Relaxed structures: Ag3Sn with Zn on 7 of 18 Ag sites and Ga on 1 of 6 Sn sites

The cell and atoms relaxed within their starting symmetry. The learned potential PET-MAD chose the sites of any additives.

The crystal (Ag11GaSn5Zn7), relaxed in r2SCAN:
24
Lattice="7.1331 -0.2317 0.4059 3.0473 6.6966 0.0665 1.056 1.3725 9.1138" pbc="T T T"
Ag 4.314 4.947 0.307
Ag 2.245 2.905 0.748
Zn 4.014 0.888 1.258
Sn 6.448 2.557 1.442
Zn 1.32 0.571 1.683
Sn 9.15 5.33 2.443
Ag 6.156 5.323 2.489
Ag 4.162 3.315 2.914
Zn 1.58 2.997 3.477
Ag 6.767 0.961 4.076
Sn 3.6 0.753 4.326
Zn 4.299 5.79 4.404
Sn 6.308 3.649 5.212
Ag 8.703 5.277 5.301
Ag 3.361 3.342 5.685
Zn 1.199 1.696 5.904
Ag 5.426 1.193 6.65
Zn 6.581 5.964 7.004
Sn 3.549 5.889 7.185
Ag 8.377 3.917 7.844
Ga 3.148 1.965 8.132
Ag 5.451 3.677 8.053
Ag 7.293 1.492 8.878
Zn 8.157 6.489 9.082
